Relaxed structures from a DFT study of Sb on N's site at the prismatic stacking fault on (11-20) in GaN (P63mc)

They can include metastable forms and reference structures, such as a clean host or a free molecule. Learned potentials proposed many of the starting structures, and made any amorphous part.

A guest at one site (Ga120N119Sb), relaxed in r2SCAN:
240
Lattice="10.3685 0 0 0 11.0286 0 -2.5921 0 24.0629" pbc="T T T"
Ga 0.063 0.914 0.731
Sb 3.281 0.921 0.731
Ga 5.665 0.914 0.731
N 8.443 0.918 0.731
N 0.643 4.585 0.731
Ga 2.596 4.563 0.731
N 5.8 4.572 0.731
Ga 7.754 4.6 0.731
Ga -0.005 6.425 0.731
N 3.22 6.407 0.731
Ga 5.172 6.416 0.731
N 8.408 6.436 0.731
Ga 2.453 9.723 0.731
N 0.531 10.018 0.731
N 5.96 10.021 0.731
Ga 7.889 10.048 0.731
Ga -0.023 3.726 2.342
Ga 5.191 3.664 2.346
N 8.415 3.724 2.333
N 0.635 7.317 2.34
N 5.815 7.327 2.33
Ga 7.763 7.335 2.334
Ga 5.19 9.175 2.314
N 0.53 1.872 2.403
N 5.96 1.871 2.399
Ga 7.889 1.863 2.377
N 3.228 3.778 2.415
Ga 2.59 7.26 2.372
Ga -0.022 9.149 2.372
N 3.228 9.071 2.385
N 8.416 9.163 2.369
Ga 2.451 2.02 2.666
Ga 5.191 0.932 3.928
N 5.817 4.595 3.941
Ga 7.762 4.603 3.939
Ga -0.016 6.432 3.945
Ga 5.184 6.432 3.938
N 8.404 6.437 3.937
N 0.644 10.102 3.929
Ga 2.597 10.11 3.925
N 5.799 10.108 3.916
Ga 7.753 10.104 3.933
Ga -0.024 0.898 3.981
N 8.415 0.9 3.969
N 0.634 4.602 3.951
Ga 2.586 4.647 4.006
N 3.237 6.444 3.991
N 3.229 0.931 4.065
N 5.816 1.838 5.539
Ga 7.762 1.843 5.538
Ga -0.01 3.673 5.534
Ga 5.179 3.675 5.532
N 8.407 3.678 5.525
N 0.63 7.357 5.529
Ga 2.584 7.382 5.548
N 5.818 7.359 5.525
Ga 7.768 7.362 5.525
Ga -0.006 9.193 5.528
N 3.223 9.21 5.539
Ga 5.172 9.195 5.519
N 8.408 9.198 5.526
N 0.635 1.838 5.553
Ga 2.588 1.845 5.63
N 3.225 3.681 5.565
Ga -0.016 0.91 7.129
Ga 5.178 0.91 7.122
N 8.406 0.93 7.125
N 0.631 4.595 7.119
Ga 2.581 4.623 7.134
N 5.817 4.596 7.118
Ga 7.766 4.612 7.108
Ga -0.012 6.427 7.111
Ga 5.174 6.43 7.109
N 8.408 6.445 7.113
N 3.224 6.453 7.128
N 0.631 10.108 7.117
Ga 2.582 10.129 7.123
N 5.817 10.106 7.111
Ga 7.765 10.125 7.109
N 3.232 0.925 7.184
N 0.642 1.844 8.704
N 5.829 1.843 8.701
Ga 2.584 1.87 8.747
Ga 7.769 1.865 8.714
Ga -0.008 3.665 8.711
N 3.236 3.69 8.709
Ga 5.179 3.665 8.711
N 8.419 3.687 8.693
N 0.643 7.355 8.693
Ga 2.586 7.381 8.718
N 5.828 7.355 8.692
Ga 7.77 7.377 8.705
Ga -0.007 9.176 8.708
N 3.236 9.199 8.702
Ga 5.178 9.177 8.706
N 8.419 9.199 8.692
Ga -0.002 0.938 10.256
Ga 5.187 0.94 10.257
N 3.248 0.983 10.279
N 8.428 0.979 10.257
N 0.653 4.549 10.255
N 5.837 4.549 10.257
Ga 2.593 4.593 10.262
Ga 7.777 4.589 10.25
Ga 0 6.456 10.251
N 3.245 6.5 10.264
Ga 5.186 6.457 10.253
N 8.428 6.497 10.254
N 0.653 10.058 10.254
Ga 2.594 10.102 10.259
N 5.836 10.06 10.255
Ga 7.776 10.099 10.251
Ga 2.593 0.935 12.111
Ga 7.777 0.936 12.099
N 0.653 0.977 12.093
N 5.838 0.977 12.099
N 3.245 4.549 12.102
N 8.428 4.547 12.094
Ga 0 4.59 12.097
Ga 5.185 4.589 12.101
N 0.652 6.497 12.094
Ga 2.593 6.458 12.106
N 5.837 6.497 12.097
Ga 7.777 6.455 12.099
Ga 0.001 10.098 12.098
N 3.245 10.055 12.103
Ga 5.185 10.098 12.101
N 8.429 10.057 12.095
Ga -0.008 1.865 13.631
Ga 5.178 1.864 13.642
Ga 2.586 3.663 13.645
Ga 7.769 3.663 13.64
Ga -0.007 7.378 13.64
Ga 5.178 7.378 13.646
Ga 2.586 9.175 13.649
Ga 7.77 9.176 13.643
N 3.237 1.842 13.662
N 8.419 1.842 13.653
N 0.643 3.686 13.651
N 5.827 3.686 13.658
N 3.236 7.355 13.664
N 8.419 7.355 13.657
N 0.644 9.198 13.655
N 5.828 9.199 13.66
N 0.634 0.929 15.211
Ga 2.582 0.912 15.238
N 5.816 0.93 15.232
Ga 7.764 0.911 15.231
Ga -0.011 4.616 15.229
N 3.225 4.595 15.235
Ga 5.173 4.613 15.24
N 8.408 4.595 15.23
N 0.633 6.446 15.228
Ga 2.582 6.426 15.243
N 5.816 6.445 15.237
Ga 7.765 6.427 15.238
Ga -0.01 10.127 15.234
N 3.224 10.108 15.239
Ga 5.173 10.126 15.241
N 8.408 10.108 15.233
N 3.227 1.844 16.816
Ga 5.176 1.848 16.816
N 8.407 1.844 16.807
Ga -0.009 1.851 16.783
N 0.633 3.686 16.804
Ga 2.585 3.679 16.82
N 5.816 3.684 16.821
Ga 7.767 3.68 16.816
Ga -0.008 7.363 16.812
N 3.225 7.356 16.824
Ga 5.176 7.36 16.824
N 8.408 7.355 16.819
N 0.632 9.195 16.812
Ga 2.585 9.191 16.826
N 5.816 9.196 16.822
Ga 7.768 9.191 16.82
N 0.64 0.916 18.342
Ga 2.589 0.919 18.4
N 5.814 0.922 18.4
Ga 7.763 0.92 18.39
N -1.961 4.601 18.404
Ga -0.009 4.61 18.386
N 3.225 4.602 18.409
Ga 5.176 4.601 18.412
N 0.632 6.444 18.398
Ga 2.585 6.439 18.413
N 5.816 6.437 18.413
Ga 7.767 6.437 18.408
N -1.961 10.114 18.407
Ga -0.007 10.116 18.398
N 3.225 10.112 18.416
Ga 5.176 10.113 18.411
Ga -0.004 1.841 19.896
N -1.957 1.84 19.972
N 3.224 1.84 19.989
Ga 5.17 1.839 19.987
N 0.633 3.677 19.961
Ga 2.587 3.677 19.994
N 5.815 3.675 20
Ga 7.766 3.675 19.99
N -1.962 7.359 19.996
Ga -0.008 7.378 19.978
N 3.226 7.361 20.002
Ga 5.176 7.359 20
N 0.631 9.206 19.988
Ga 2.58 9.197 20.007
N 5.816 9.194 20
Ga 7.77 9.194 19.997
N 0.637 0.929 21.46
Ga 7.753 0.898 21.543
Ga -0.006 4.645 21.519
N 0.645 6.442 21.535
Ga 2.599 0.932 21.598
N 5.823 0.898 21.556
N -1.958 4.603 21.572
N 3.225 4.596 21.584
Ga 5.17 4.601 21.585
Ga 2.592 6.432 21.588
N 5.812 6.435 21.588
Ga 7.76 6.432 21.579
N -1.948 10.103 21.595
Ga 0.005 10.108 21.6
N 3.207 10.109 21.61
Ga 5.161 10.102 21.592
Ga -0.142 2.019 22.859
N -2.062 1.872 23.122
N 3.368 1.871 23.127
Ga 5.297 1.863 23.147
N 0.636 3.777 23.11
N 0.636 9.07 23.14
Ga 2.599 3.664 23.179
N 5.823 3.723 23.192
Ga 7.753 3.726 23.182
N -1.957 7.317 23.184
Ga -0.002 7.259 23.153
N 3.223 7.327 23.195
Ga 5.17 7.334 23.19
Ga 7.754 9.149 23.153
Ga 2.598 9.175 23.211
N 5.824 9.163 23.156

A guest at one site (Ga120N119Sb), relaxed in r2SCAN:
240
Lattice="10.3685 0 0 0 11.0286 0 -2.5921 0 24.0629" pbc="T T T"
Ga 5.189 0.903 0.724
N 8.414 6.48 0.742
N 0.634 10.073 0.749
N 5.814 10.083 0.739
Ga 7.762 10.09 0.744
N 3.228 0.797 0.794
Ga -0.023 0.877 0.781
N 8.415 0.89 0.778
N 0.529 4.628 0.812
N 5.959 4.627 0.808
Ga 7.888 4.619 0.787
Ga 5.19 6.42 0.756
Ga -0.024 6.482 0.752
N 3.227 6.533 0.824
Ga 2.589 10.015 0.781
Ga 2.45 4.775 1.075
N 0.643 1.83 2.339
Ga 2.596 1.836 2.335
N 5.799 1.836 2.325
Ga 7.753 1.83 2.342
Ga 5.19 3.689 2.337
Ga 7.762 7.358 2.348
Ga 5.184 9.189 2.347
N 8.403 9.191 2.346
Ga -0.025 3.654 2.39
N 8.414 3.655 2.379
N 0.633 7.359 2.361
Ga 2.586 7.401 2.415
N 5.816 7.352 2.351
Ga -0.017 9.188 2.354
N 3.237 9.198 2.4
N 3.228 3.686 2.475
Ga -0.007 0.922 3.937
N 3.222 0.935 3.946
Ga 5.171 0.924 3.928
N 8.407 0.923 3.934
N 5.815 4.595 3.946
Ga 7.761 4.597 3.947
Ga -0.011 6.431 3.943
Ga 5.178 6.432 3.941
N 8.407 6.432 3.933
N 0.629 10.115 3.937
N 5.817 10.117 3.933
Ga 7.767 10.116 3.934
N 0.635 4.596 3.961
Ga 2.587 4.599 4.038
N 3.224 6.435 3.973
Ga 2.583 10.135 3.957
N 0.631 1.841 5.527
Ga 2.584 1.847 5.537
N 5.816 1.838 5.521
Ga 7.767 1.843 5.524
Ga -0.014 3.675 5.543
Ga 5.18 3.675 5.536
N 8.405 3.68 5.535
N 0.63 7.356 5.53
Ga 2.583 7.369 5.549
N 5.816 7.357 5.528
Ga 7.768 7.359 5.523
Ga -0.01 9.192 5.526
N 3.224 9.203 5.538
Ga 5.177 9.194 5.523
N 8.407 9.196 5.523
N 3.231 3.674 5.594
Ga -0.012 0.91 7.108
N 3.224 0.929 7.122
Ga 5.173 0.911 7.106
N 8.407 0.929 7.111
N 0.63 4.596 7.123
Ga 2.58 4.617 7.147
N 5.818 4.595 7.12
Ga 7.764 4.613 7.113
Ga -0.013 6.428 7.111
N 3.224 6.448 7.129
Ga 5.174 6.427 7.111
N 8.407 6.446 7.111
N 0.631 10.108 7.112
Ga 2.581 10.129 7.118
N 5.816 10.108 7.111
Ga 7.765 10.126 7.105
N 0.643 1.84 8.689
N 5.826 1.839 8.689
Ga 2.586 1.862 8.711
Ga 7.769 1.861 8.703
Ga -0.01 3.66 8.709
N 3.237 3.682 8.714
Ga 5.178 3.662 8.71
N 8.418 3.683 8.692
N 0.643 7.357 8.689
Ga 2.585 7.382 8.715
N 5.827 7.356 8.691
Ga 7.769 7.378 8.703
Ga -0.008 9.177 8.703
N 3.236 9.201 8.696
Ga 5.178 9.177 8.704
N 8.418 9.2 8.688
Ga 0 0.938 10.246
Ga 5.184 0.938 10.248
N 0.652 4.548 10.248
Ga 7.775 4.587 10.247
Ga 0 6.456 10.245
Ga 5.184 6.455 10.25
N 8.428 6.495 10.249
N 0.652 10.059 10.249
Ga 7.776 10.1 10.246
N 3.244 0.979 10.256
N 8.428 0.979 10.25
N 5.837 4.547 10.254
Ga 2.592 4.587 10.261
N 3.245 6.497 10.258
Ga 2.592 10.101 10.252
N 5.836 10.059 10.252
Ga 2.593 0.938 12.099
Ga 7.776 0.938 12.094
N 0.652 0.978 12.089
N 5.836 0.98 12.092
N 3.246 4.549 12.098
N 8.427 4.546 12.088
Ga -0.002 4.586 12.084
Ga 5.185 4.588 12.096
N 0.652 6.496 12.086
Ga 2.592 6.457 12.1
N 5.836 6.496 12.093
Ga 7.776 6.454 12.093
Ga 0 10.101 12.092
N 3.244 10.059 12.096
Ga 5.185 10.1 12.097
N 8.428 10.059 12.09
Ga -0.007 1.862 13.633
Ga 5.177 1.861 13.64
N 0.644 3.682 13.631
Ga 2.586 3.661 13.638
Ga 7.767 3.66 13.631
Ga -0.008 7.381 13.629
Ga 5.177 7.378 13.64
N 0.643 9.2 13.648
Ga 2.586 9.178 13.642
Ga 7.768 9.177 13.638
N 3.235 1.84 13.658
N 8.419 1.839 13.652
N 5.826 3.683 13.651
N 3.236 7.357 13.656
N 8.419 7.356 13.65
N 5.827 9.2 13.655
N 0.632 0.928 15.223
Ga 2.581 0.911 15.24
N 5.815 0.929 15.232
Ga 7.764 0.91 15.234
Ga -0.013 4.616 15.197
N 3.226 4.596 15.226
Ga 5.173 4.613 15.23
N 8.406 4.595 15.217
N 0.632 6.447 15.215
Ga 2.582 6.427 15.235
N 5.815 6.445 15.232
Ga 7.764 6.427 15.231
Ga -0.012 10.128 15.226
N 3.224 10.108 15.234
Ga 5.173 10.126 15.238
N 8.407 10.107 15.23
N 0.639 3.674 16.75
Ga -0.008 1.846 16.806
N 3.224 1.838 16.823
Ga 5.175 1.843 16.82
N 8.407 1.84 16.815
Ga 2.588 3.675 16.809
N 5.813 3.68 16.808
Ga 7.763 3.675 16.799
Ga -0.009 7.369 16.795
N 3.224 7.357 16.817
Ga 5.176 7.359 16.821
N 8.407 7.356 16.812
N 0.631 9.203 16.806
Ga 2.584 9.194 16.822
N 5.815 9.195 16.82
Ga 7.767 9.192 16.817
Ga -0.005 4.598 18.305
N 0.63 0.935 18.397
Ga 2.579 0.924 18.416
N 5.815 0.923 18.409
Ga 7.769 0.921 18.406
N -1.958 4.595 18.381
N 3.223 4.595 18.398
Ga 5.169 4.597 18.396
N 0.632 6.435 18.371
Ga 2.586 6.432 18.403
N 5.815 6.432 18.41
Ga 7.765 6.431 18.4
N -1.963 10.115 18.406
Ga -0.009 10.135 18.387
N 3.225 10.117 18.411
Ga 5.175 10.116 18.409
N 0.636 3.686 19.869
Ga -0.007 7.401 19.928
N 0.644 9.198 19.944
N -1.949 1.83 20.004
Ga 0.004 1.836 20.009
N 3.207 1.836 20.019
Ga 5.16 1.83 20.001
Ga 2.598 3.688 20.007
N 5.822 3.654 19.965
Ga 7.752 3.654 19.952
N -1.959 7.359 19.982
N 3.224 7.352 19.993
Ga 5.169 7.357 19.995
Ga 2.591 9.188 19.997
N 5.811 9.191 19.997
Ga 7.759 9.188 19.989
Ga -0.142 4.775 21.268
N 0.635 0.797 21.549
N -2.063 4.628 21.531
N 3.367 4.627 21.536
N 0.635 6.533 21.52
Ga 2.597 0.903 21.62
N 5.823 0.89 21.566
Ga 7.753 0.877 21.562
Ga 5.296 4.619 21.557
Ga 2.598 6.42 21.588
N 5.822 6.48 21.601
Ga 7.752 6.482 21.591
Ga -0.003 10.015 21.562
N -1.958 10.073 21.594
N 3.222 10.083 21.605
Ga 5.169 10.09 21.6
Ga -0.14 1.45 23.203
N -2.062 1.745 23.203
N 3.366 1.749 23.203
Ga 5.296 1.776 23.203
Sb 0.688 3.676 23.203
Ga 3.072 3.67 23.204
N 5.85 3.674 23.203
Ga 7.839 3.67 23.203
N -1.95 7.341 23.203
Ga 0.003 7.319 23.203
N 3.207 7.328 23.203
Ga 5.161 7.356 23.203
N 0.626 9.163 23.203
Ga 2.579 9.172 23.203
N 5.815 9.192 23.203
Ga 7.771 9.181 23.203
